Relaxed structures from a DFT study of an O vacancy near the interface of orthorhombic Hf0.5Zr0.5O2(100) on amorphous SiO2

They can include metastable forms and reference structures, such as a clean host or a free molecule. Learned potentials proposed many of the starting structures, and made any amorphous part.

A periodic cell (Hf25O173Si37Zr25, charge +2), relaxed in HSE06:
260
Lattice="11.3069 0 0 0.0483 11.343 0 0 0 25.8547" pbc="T T T"
O 9.708 7.841 0.002
O 7.608 9.25 0.013
O 6.129 7.351 0.141
O 11.147 10.212 0.079
O 2.425 10.841 0.215
O 6.686 0.956 0.261
O 9.197 1.942 0.344
O 0.435 6.724 0.4
Zr 2.338 1.837 0.976
Zr 9.033 4.118 1.005
Hf 1.004 4.906 1.186
Hf 8.025 7.349 1.172
Hf 3.549 9.467 1.238
Zr 4.692 6.191 1.302
Zr 11.209 8.528 1.252
Zr 6.845 10.58 1.375
Hf 10.403 0.61 1.483
Hf 5.913 2.6 1.54
O 4.143 1.598 1.839
O 6.615 5.922 1.891
O 1.825 8.528 1.864
O 8.746 10.849 1.89
O 10.831 3.703 1.954
O 2.941 5.636 2.283
O 0.873 1.062 2.493
O 7.619 3.263 2.541
O 1.92 3.358 2.511
O 9.745 7.944 2.543
O 5.215 10.152 2.479
O 8.857 5.58 2.577
O 4.214 7.866 2.561
O 5.072 4.099 2.687
O 7.324 8.731 2.743
O 10.969 10.209 2.697
O 6.359 1.076 2.824
O 0.601 6.212 2.979
O 2.936 10.717 2.981
O 9.76 1.619 3.163
Zr 2.341 7.338 3.56
Zr 4.485 0.498 3.733
Zr 0.161 2.818 3.728
Zr 7.046 5.092 3.704
Zr 9.224 9.678 3.729
Hf 3.349 4.101 3.91
Hf 10.188 6.33 4.031
Hf 5.636 8.61 4.004
Hf 1.176 10.867 4.009
Hf 7.928 1.777 4.108
O 5.794 6.541 4.396
O 3.484 2.064 4.461
O 1.211 8.781 4.478
O 8.021 11.068 4.534
O 10.289 4.258 4.563
O 2.742 5.807 4.943
O 0.475 1.257 5.078
O 7.251 3.532 5.089
O 9.514 8.088 5.061
O 5.04 10.334 5.069
O 1.637 3.557 5.232
O 8.409 5.817 5.215
O 3.903 8.082 5.197
O 10.68 10.362 5.267
O 6.151 1.274 5.38
O 4.686 4.271 5.579
O 6.958 8.803 5.604
O 2.531 11.132 5.629
O 0.147 6.541 5.701
O 9.157 2.017 5.775
Zr 4.537 6.33 6.233
Zr 2.279 1.826 6.312
Zr 9.067 4.078 6.345
Zr 11.34 8.611 6.292
Zr 6.823 10.888 6.339
Hf 1.295 5.138 6.637
Hf 8.077 7.424 6.621
Hf 3.613 9.675 6.626
Hf 10.341 0.619 6.666
Hf 5.802 2.894 6.673
O 6.378 6.233 7.072
O 1.885 8.588 7.101
O 4.092 1.772 7.194
O 10.907 3.991 7.183
O 8.651 10.838 7.177
O 0.821 1.124 7.615
O 3.08 5.694 7.568
O 9.86 7.949 7.637
O 7.581 3.429 7.724
O 5.373 10.228 7.666
O 8.732 5.69 7.833
O 4.24 7.978 7.827
O 11.001 10.217 7.833
O 1.949 3.409 7.936
O 6.477 1.162 7.986
O 0.725 6.281 8.315
O 7.478 8.582 8.279
O 3.037 10.829 8.339
O 9.752 1.764 8.414
O 5.186 3.998 8.372
Zr 6.908 5.215 8.923
Zr 2.478 7.419 8.86
Zr 9.188 9.733 8.909
Zr 4.718 0.629 8.986
Zr 0.16 2.882 8.979
Hf 10.189 6.412 9.191
Hf 1.2 10.823 9.167
Hf 5.667 8.703 9.295
Hf 7.905 1.92 9.367
Hf 3.398 4 9.373
O 1.203 8.768 9.629
O 5.689 6.615 9.658
O 10.308 4.358 9.831
O 8.266 11.276 9.944
O 3.504 1.96 9.992
O 0.591 1.214 10.13
O 2.724 5.81 10.205
O 9.59 8.151 10.217
O 5.125 10.464 10.26
O 7.285 3.709 10.399
O 8.398 5.97 10.387
O 10.692 10.373 10.359
O 3.877 8.187 10.506
O 6.174 1.45 10.633
O 1.587 3.531 10.633
O 7.023 8.968 10.895
O 4.66 4.3 11.024
O 11.307 6.554 10.998
O 9.146 2.212 11.129
O 2.25 10.853 11.104
Zr 4.438 6.398 11.429
Zr 0.128 8.664 11.441
Zr 2.148 1.546 11.547
Zr 9.023 4.278 11.502
Hf 10.002 0.422 11.674
Zr 6.731 10.963 11.693
Hf 8.228 7.57 11.829
Hf 1.201 5.257 11.864
Hf 5.897 3.049 12.133
O 6.367 6.396 12.127
O 1.823 8.243 12.255
Hf 3.354 9.507 12.305
O 10.838 3.984 12.549
O 0.257 1.495 12.636
O 8.456 11.126 12.566
O 2.986 5.816 12.8
O 9.889 8.208 12.868
O 10.989 10.337 12.919
O 3.464 0.995 12.957
O 8.77 5.828 12.961
O 6.071 1.273 13.143
O 4.605 7.754 13.143
O 5.165 10.4 13.079
O 7.457 3.834 13.216
O 1.879 3.284 13.275
Si 0.268 2.876 13.463
Si 6.097 7.258 13.545
O 7.271 8.317 13.49
O 4.518 3.436 13.553
Si 4.779 0.505 13.792
O 0.796 5.86 13.768
Si 10.361 9.296 14.008
Si 7.823 5.183 14.137
O 2.711 9.873 14.149
Si 2.277 6.135 14.307
Si 3.158 3.521 14.382
O 6.496 6.05 14.59
O 0.333 8.728 14.79
O 11.082 2.664 14.934
O 9.255 9.655 15.12
O 2.899 4.906 15.155
O 2.559 7.455 15.157
Si 1.896 8.936 15.167
O 4.732 0.657 15.411
O 8.737 5.015 15.446
O 2.869 2.369 15.474
O 0.448 0.331 16.123
Si 11.12 1.795 16.302
Si 4.102 1.835 16.37
O 9.547 7.391 16.403
O 5.105 3.115 16.508
Si 9.274 8.982 16.611
O 9.574 1.593 16.716
Si 9.448 5.806 16.687
O 1.835 9.529 16.683
O 10.839 5.059 17.054
Si 0.629 10.464 17.216
O 0.589 2.695 17.398
O 7.525 3.068 17.371
O 7.854 9.237 17.382
O 10.522 9.667 17.403
Si 6.05 3.576 17.738
O 3.639 1.453 17.878
Si 8.747 2.218 17.952
O 8.63 5.602 18.038
O 6.084 5.165 18.075
Si 11.12 3.898 18.167
O 1.003 11.147 18.632
O 8.139 1.021 18.834
O 9.771 3.191 18.758
Si 7.139 8.982 18.835
Si 7.322 5.847 18.904
O 5.53 2.786 19.049
O 5.539 9.233 19.117
O 7.284 7.42 19.153
Si 4.218 1.897 19.344
O 0.692 4.456 19.379
O 1.272 7.001 19.861
O 7.902 9.943 19.892
Si 8.531 0.05 20.055
O 4.604 0.557 20.129
Si 0.408 10.959 20.119
O 10.157 11.244 20.127
O 7.485 5.086 20.312
O 3.324 2.709 20.447
Si 1.307 5.486 20.425
O 3.212 8.733 20.429
Si 4.814 8.913 20.547
O 0.674 9.449 20.562
O 2.847 5.187 20.789
Si 1.708 8.26 20.786
O 1.03 0.633 21.176
O 5.482 7.583 21.195
O 8.061 0.77 21.408
Si 3.649 3.964 21.444
O 5.191 4.332 21.367
Si 4.675 0.239 21.712
Si 6.729 4.647 21.654
O 5.126 10.031 21.689
O 0.552 5.41 21.865
O 7.413 3.29 22.191
O 1.481 7.816 22.341
Si 7.272 1.703 22.418
O 3.281 0.427 22.48
O 5.731 1.215 22.46
Si 1.709 0.714 22.619
O 6.757 5.88 22.724
Si 5.765 7.16 22.717
O 3.313 3.776 23.041
Si 0.836 6.497 23.033
O 1.444 2.143 23.333
O 4.329 6.837 23.375
O 6.377 8.401 23.591
O 1.145 10.941 23.659
O 10.726 6.655 23.787
O 7.974 1.462 23.866
O 1.962 6.077 24.145
Si 2.554 2.954 24.217
Si 3.442 6.483 24.654
O 3.43 1.922 25.102
Si 6.228 8.723 25.144
Si 1.033 11.078 25.244
Si 10.288 6.339 25.317
Si 7.795 1.888 25.368
O 4.121 5.265 25.513
O 1.874 3.632 25.628
O 10.682 4.723 25.669
O 8.646 5.794 25.749
O 0.544 1.198 25.824
O 7.171 3.342 25.817
O 3.498 7.645 25.827
O 5.202 9.817 25.78

A periodic cell (Hf25O173Si37Zr25, charge +2), relaxed in HSE06:
260
Lattice="11.3069 0 0 0.0483 11.343 0 0 0 25.8547" pbc="T T T"
O 7.638 9.298 0.01
O 5.242 9.822 0.013
O 11.202 10.25 0.087
O 2.458 10.883 0.229
O 6.691 1.049 0.261
O 9.242 1.935 0.351
O 0.442 6.724 0.403
O 6.246 7.369 0.433
Zr 2.377 1.858 0.99
Zr 8.964 4.194 0.968
Hf 0.928 4.873 1.171
Zr 4.63 6.244 1.217
Hf 8.241 7.537 1.177
Zr 11.322 8.582 1.261
Hf 3.581 9.553 1.308
Zr 6.867 10.692 1.379
Hf 10.436 0.619 1.474
Hf 5.966 2.796 1.565
O 6.101 4.974 1.644
O 4.2 1.69 1.808
O 1.902 8.501 1.859
O 8.796 10.817 1.869
O 10.735 3.78 1.982
O 0.896 1.091 2.492
O 7.773 3.231 2.548
O 1.883 3.396 2.509
O 3.169 5.549 2.458
O 8.549 5.755 2.51
O 4.222 7.925 2.548
O 9.85 7.946 2.527
O 5.275 10.213 2.521
O 11.027 10.214 2.699
O 6.453 1.09 2.776
O 7.386 8.745 2.773
O 0.643 6.173 2.977
O 2.981 10.774 2.988
O 9.801 1.571 3.19
O 5.219 3.556 3.341
Zr 2.388 7.31 3.605
Zr 4.614 0.62 3.719
Zr 0.159 2.815 3.73
Zr 6.906 4.973 3.691
Zr 9.256 9.705 3.731
Hf 3.351 4.037 4.01
Hf 10.159 6.303 4.022
Hf 5.648 8.641 3.991
Hf 1.222 10.888 4.022
Hf 7.96 1.782 4.106
O 5.787 6.524 4.244
O 3.331 1.95 4.495
O 10.244 4.258 4.527
O 1.245 8.766 4.464
O 8.025 11.065 4.536
O 2.71 5.812 5.031
O 9.498 8.081 5.027
O 0.459 1.263 5.091
O 7.261 3.536 5.13
O 5.003 10.372 5.067
O 8.406 5.806 5.216
O 3.932 8.069 5.195
O 6.123 1.283 5.347
O 1.61 3.554 5.26
O 10.687 10.351 5.262
O 6.92 8.795 5.618
O 4.605 4.28 5.74
O 0.099 6.522 5.68
O 2.416 11.064 5.726
O 9.155 2.018 5.791
Zr 2.249 1.8 6.346
Zr 9.048 4.093 6.348
Zr 4.499 6.33 6.287
Zr 11.342 8.602 6.28
Zr 6.799 10.889 6.335
Hf 8.069 7.409 6.6
Hf 3.6 9.668 6.628
Hf 10.328 0.608 6.667
Hf 5.791 2.889 6.703
Hf 1.284 5.141 6.658
O 6.361 6.219 7.049
O 1.882 8.531 7.094
O 4.082 1.744 7.2
O 10.893 3.993 7.182
O 8.634 10.823 7.166
O 0.789 1.119 7.643
O 3.076 5.686 7.635
O 9.85 7.943 7.617
O 7.575 3.428 7.743
O 5.365 10.221 7.669
O 8.71 5.694 7.84
O 4.228 7.972 7.838
O 10.993 10.203 7.829
O 1.931 3.405 7.949
O 6.468 1.156 7.972
O 0.707 6.283 8.321
O 7.469 8.561 8.283
O 9.736 1.752 8.424
O 5.189 3.966 8.421
O 3.026 10.807 8.362
Zr 6.897 5.209 8.935
Zr 2.466 7.422 8.883
Zr 9.171 9.725 8.899
Zr 4.704 0.624 8.992
Zr 0.137 2.879 8.987
Hf 10.171 6.412 9.191
Hf 1.181 10.826 9.175
Hf 5.663 8.697 9.298
Hf 7.892 1.916 9.373
Hf 3.38 4.005 9.387
O 1.185 8.771 9.63
O 5.669 6.605 9.658
O 10.286 4.356 9.83
O 8.236 11.265 9.93
O 3.483 1.953 9.994
O 0.569 1.215 10.15
O 2.701 5.814 10.233
O 9.578 8.149 10.213
O 5.117 10.457 10.263
O 7.271 3.709 10.415
O 8.384 5.968 10.394
O 10.672 10.372 10.357
O 3.867 8.185 10.515
O 6.157 1.449 10.63
O 1.574 3.533 10.644
O 7.011 8.96 10.901
O 4.636 4.298 11.046
O 11.29 6.551 11.002
O 9.134 2.208 11.132
O 2.232 10.852 11.115
Zr 4.424 6.397 11.444
Zr 0.114 8.662 11.44
Zr 9.011 4.277 11.508
Zr 2.138 1.547 11.555
Hf 10.004 0.424 11.678
Zr 6.723 10.961 11.689
Hf 8.218 7.568 11.833
Hf 1.193 5.264 11.874
Hf 5.884 3.049 12.141
O 6.356 6.397 12.132
O 1.811 8.237 12.252
Hf 3.342 9.506 12.305
O 10.831 3.986 12.546
O 8.452 11.121 12.557
O 0.248 1.495 12.651
O 2.979 5.815 12.82
O 9.88 8.205 12.87
O 10.984 10.332 12.919
O 3.458 0.996 12.962
O 8.759 5.826 12.968
O 6.066 1.268 13.143
O 5.154 10.397 13.077
O 7.445 3.832 13.225
O 4.595 7.755 13.151
O 1.871 3.282 13.288
Si 0.258 2.882 13.465
O 7.263 8.316 13.495
O 4.511 3.431 13.571
Si 6.087 7.259 13.551
Si 4.773 0.502 13.793
O 0.786 5.859 13.78
Si 10.354 9.293 14.009
Si 7.81 5.182 14.144
O 2.701 9.867 14.15
Si 2.267 6.13 14.324
Si 3.15 3.516 14.398
O 6.483 6.051 14.595
O 0.324 8.725 14.794
O 11.054 2.682 14.931
O 9.246 9.652 15.118
O 2.885 4.899 15.173
O 2.548 7.451 15.172
Si 1.887 8.934 15.172
O 4.729 0.649 15.414
O 2.868 2.361 15.49
O 8.72 5.019 15.456
O 0.435 0.333 16.079
Si 11.111 1.796 16.287
Si 4.104 1.823 16.379
O 9.541 7.392 16.416
O 5.108 3.103 16.516
Si 9.27 8.985 16.611
O 9.571 1.583 16.716
Si 9.442 5.805 16.693
O 1.826 9.541 16.683
O 10.835 5.056 17.044
Si 0.617 10.485 17.193
O 0.588 2.692 17.38
O 7.528 3.057 17.383
O 7.85 9.241 17.383
O 10.516 9.682 17.397
Si 6.053 3.566 17.744
O 3.654 1.435 17.891
Si 8.754 2.208 17.958
O 6.088 5.155 18.076
O 8.637 5.591 18.052
Si 11.124 3.894 18.153
O 0.979 11.216 18.589
O 8.153 1.007 18.84
O 9.782 3.183 18.756
Si 7.156 8.979 18.843
Si 7.322 5.838 18.909
O 5.534 2.784 19.059
O 7.279 7.412 19.142
O 5.567 9.252 19.154
Si 4.227 1.888 19.357
O 0.708 4.458 19.353
O 1.327 7.006 19.812
O 7.951 9.917 19.895
Si 8.55 0.038 20.062
Si 0.427 10.982 20.084
O 4.631 0.561 20.157
O 10.177 11.261 20.155
O 7.474 5.086 20.323
O 3.319 2.701 20.449
Si 1.317 5.498 20.392
O 0.715 9.457 20.446
O 3.259 8.728 20.457
Si 4.858 8.926 20.589
Si 1.735 8.273 20.737
O 2.844 5.181 20.791
O 1.071 0.621 21.157
O 5.556 7.613 21.239
O 8.051 0.743 21.409
Si 3.64 3.958 21.449
O 5.189 4.302 21.379
Si 4.698 0.252 21.743
Si 6.727 4.62 21.662
O 5.152 10.043 21.737
O 0.513 5.46 21.809
O 7.435 3.271 22.188
O 1.433 7.866 22.288
Si 7.296 1.686 22.433
O 3.299 0.453 22.495
O 5.75 1.221 22.5
Si 1.723 0.726 22.61
Si 5.744 7.107 22.748
O 6.745 5.835 22.752
O 3.282 3.79 23.041
Si 0.782 6.55 22.973
O 1.42 2.155 23.308
O 4.267 6.758 23.284
O 1.174 10.955 23.66
O 10.684 6.7 23.753
O 6.303 8.265 23.755
O 8.027 1.437 23.863
O 1.887 6.145 24.101
Si 2.516 2.966 24.211
Si 3.372 6.532 24.588
O 3.399 1.936 25.084
Si 1.075 11.122 25.242
Si 10.316 6.401 25.3
Si 6.234 8.679 25.284
Si 7.855 1.898 25.36
O 3.964 5.303 25.484
O 1.836 3.642 25.621
O 10.644 4.753 25.639
O 7.297 3.39 25.739
O 3.558 7.726 25.715
O 0.573 1.233 25.822
O 8.679 5.95 25.762
O 9.815 7.972 25.822

A periodic cell (Hf25O173Si37Zr25, charge +1, net moment 1 μB), relaxed in HSE06:
260
Lattice="11.3069 0 0 0.0483 11.343 0 0 0 25.8547" pbc="T T T"
O 9.745 7.939 0.043
O 3.067 5.845 0.102
O 11.21 10.211 0.085
O 6.741 1.033 0.229
O 5.036 7.619 0.241
O 7.325 8.851 0.226
O 9.275 1.955 0.306
O 0.434 6.765 0.328
O 2.466 10.893 0.342
Zr 2.394 1.804 0.981
Zr 9.127 4.133 0.975
Hf 1.134 4.953 1.006
Hf 3.58 9.266 1.007
Zr 11.318 8.557 1.252
Zr 6.836 10.634 1.306
Hf 10.441 0.603 1.443
Zr 4.656 5.926 1.43
Hf 8.246 7.387 1.389
Hf 5.956 2.736 1.45
O 4.229 1.684 1.808
O 6.629 6.17 1.849
O 8.782 10.774 1.765
O 10.912 3.747 1.878
O 1.899 8.479 1.9
O 5.287 10.099 2.417
O 0.896 1.093 2.465
O 7.674 3.329 2.475
O 1.997 3.387 2.469
O 3.101 5.59 2.624
O 8.896 5.611 2.597
O 4.188 7.856 2.633
O 9.881 7.941 2.58
O 11.014 10.233 2.703
O 6.436 1.075 2.769
O 5.234 4.144 2.881
O 7.461 8.728 2.91
O 0.683 6.218 2.951
O 2.99 10.806 3.037
O 9.779 1.643 3.106
Zr 4.556 0.518 3.647
Zr 0.23 2.85 3.648
Zr 2.409 7.354 3.645
Zr 7.078 5.135 3.677
Zr 9.261 9.704 3.74
Hf 3.394 4.093 4.029
Hf 10.298 6.319 4.045
Hf 5.654 8.615 3.977
Hf 1.235 10.899 4.001
Hf 7.951 1.815 4.062
O 5.831 6.549 4.442
O 3.525 2.03 4.484
O 10.343 4.263 4.54
O 1.248 8.816 4.506
O 8.086 11.111 4.526
O 0.505 1.294 5.043
O 5.063 10.361 5.037
O 7.285 3.575 5.06
O 2.753 5.829 5.109
O 9.565 8.109 5.066
O 1.676 3.564 5.239
O 8.465 5.838 5.225
O 3.945 8.095 5.246
O 10.709 10.391 5.283
O 6.207 1.304 5.369
O 6.969 8.832 5.646
O 4.699 4.284 5.676
O 0.191 6.556 5.724
O 2.486 11.118 5.71
O 9.178 2.044 5.759
Zr 2.303 1.815 6.309
Zr 9.102 4.098 6.324
Zr 4.568 6.358 6.288
Zr 0.067 8.648 6.294
Zr 6.85 10.901 6.312
Hf 10.36 0.647 6.638
Hf 8.114 7.444 6.609
Hf 3.642 9.697 6.626
Hf 5.845 2.897 6.678
Hf 1.353 5.152 6.674
O 6.418 6.257 7.101
O 1.918 8.589 7.13
O 4.125 1.775 7.201
O 10.937 4.009 7.181
O 8.672 10.861 7.182
O 0.826 1.15 7.605
O 9.89 7.973 7.646
O 7.618 3.452 7.718
O 3.141 5.684 7.677
O 5.399 10.254 7.658
O 8.764 5.711 7.843
O 11.026 10.238 7.836
O 1.978 3.418 7.945
O 4.267 8 7.857
O 6.509 1.181 7.995
O 0.756 6.294 8.341
O 7.512 8.599 8.307
O 9.769 1.784 8.42
O 5.234 3.992 8.41
O 3.065 10.845 8.367
Zr 6.935 5.237 8.923
Zr 2.502 7.449 8.888
Zr 9.217 9.755 8.901
Zr 4.74 0.657 8.981
Zr 0.176 2.901 8.969
Hf 10.209 6.435 9.192
Hf 1.221 10.839 9.163
Hf 5.699 8.724 9.296
Hf 7.928 1.943 9.365
Hf 3.421 4.048 9.367
O 5.705 6.633 9.678
O 1.213 8.787 9.65
O 10.318 4.376 9.832
O 3.534 1.987 10.003
O 8.302 11.299 9.972
O 0.633 1.236 10.111
O 2.732 5.843 10.25
O 9.604 8.175 10.229
O 5.161 10.487 10.252
O 7.304 3.726 10.406
O 8.415 5.991 10.399
O 10.715 10.396 10.368
O 3.895 8.217 10.534
O 6.196 1.472 10.641
O 1.608 3.559 10.636
O 7.031 8.984 10.925
O 4.669 4.329 11.044
O 11.316 6.574 11.013
O 9.162 2.233 11.142
O 2.265 10.867 11.117
Zr 4.452 6.425 11.448
Zr 2.169 1.568 11.531
Zr 9.038 4.298 11.502
Zr 0.131 8.684 11.451
Hf 9.987 0.431 11.675
Zr 6.737 10.984 11.695
Hf 8.235 7.583 11.836
Hf 1.224 5.282 11.864
Hf 5.9 3.065 12.124
O 6.381 6.414 12.146
O 1.825 8.26 12.275
Hf 3.352 9.527 12.319
O 10.857 4.007 12.528
O 0.267 1.504 12.607
O 8.453 11.148 12.594
O 3.003 5.833 12.828
O 9.892 8.209 12.88
O 10.966 10.35 12.942
O 3.461 1 12.97
O 8.775 5.833 12.984
O 6.073 1.289 13.144
O 5.168 10.415 13.086
O 7.449 3.843 13.222
O 4.615 7.771 13.168
O 1.881 3.289 13.285
Si 0.268 2.883 13.429
O 7.285 8.325 13.514
O 4.516 3.433 13.567
Si 6.106 7.275 13.562
Si 4.783 0.523 13.792
O 0.803 5.868 13.777
Si 10.341 9.299 14.023
Si 7.811 5.187 14.143
O 2.709 9.877 14.173
Si 2.28 6.139 14.325
Si 3.157 3.52 14.393
O 6.489 6.06 14.604
O 0.317 8.737 14.808
O 11.015 2.664 14.876
O 9.217 9.617 15.137
O 2.895 4.903 15.173
O 2.544 7.458 15.187
Si 1.882 8.941 15.18
O 4.745 0.673 15.415
O 2.861 2.364 15.485
O 8.694 5.003 15.474
O 0.36 0.293 16.007
Si 11.051 1.762 16.218
Si 4.095 1.831 16.379
O 9.53 7.361 16.438
O 5.063 3.137 16.538
O 9.506 1.566 16.64
Si 9.233 8.948 16.629
Si 9.414 5.778 16.715
O 1.8 9.552 16.694
O 10.804 5.017 17.049
Si 0.566 10.486 17.162
O 0.539 2.638 17.316
O 7.491 3.059 17.354
O 7.812 9.154 17.425
O 10.474 9.671 17.4
Si 6.029 3.573 17.759
O 3.66 1.404 17.886
Si 8.702 2.172 17.899
Si 11.087 3.822 18.12
O 6.082 5.154 18.132
O 8.621 5.577 18.088
O 0.894 11.292 18.529
O 9.742 3.115 18.716
O 8.095 0.96 18.761
Si 7.103 8.916 18.89
Si 7.325 5.808 18.979
O 5.533 2.757 19.061
O 5.494 9.084 19.18
O 0.68 4.338 19.329
O 7.307 7.375 19.281
Si 4.234 1.848 19.355
O 1.305 6.897 19.704
O 7.834 9.935 19.909
Si 8.48 0.039 20.023
Si 0.346 10.926 20.002
O 4.677 0.528 20.147
O 0.585 9.355 20.14
O 10.103 11.231 20.116
O 3.291 2.65 20.421
O 7.459 5.04 20.386
Si 1.188 5.428 20.371
O 3.126 8.711 20.416
Si 1.597 8.217 20.597
Si 4.73 8.8 20.601
O 2.657 5.089 20.922
O 1.02 0.426 21.161
O 8.025 0.803 21.349
O 5.09 4.333 21.275
O 5.256 7.452 21.335
Si 3.571 3.893 21.453
Si 4.69 0.158 21.725
Si 6.615 4.594 21.678
O 0.225 5.503 21.678
O 5.092 9.938 21.702
O 1.163 7.899 22.131
O 7.271 3.236 22.23
O 3.279 0.387 22.427
Si 7.249 1.647 22.441
O 5.746 1.073 22.538
Si 1.704 0.609 22.591
O 6.58 5.762 22.807
Si 0.527 6.585 22.849
Si 5.544 7.006 22.861
O 3.336 3.661 23.052
O 1.402 2.07 23.221
O 4.175 6.634 23.619
O 10.482 6.747 23.714
O 6.226 8.202 23.739
O 1.222 10.869 23.691
O 8.049 1.429 23.838
O 1.686 6.142 23.877
Si 2.504 2.828 24.166
Si 2.932 6.841 24.647
O 3.368 1.785 25.033
O 2.755 8.358 25.188
Si 5.939 8.655 25.239
Si 7.878 1.919 25.331
Si 10.259 6.418 25.294
Si 1.125 11.056 25.274
O 1.846 3.537 25.539
O 10.715 4.787 25.579
O 5.248 10.068 25.639
O 7.3 3.398 25.727
O 0.576 1.178 25.796
O 8.677 5.877 25.821
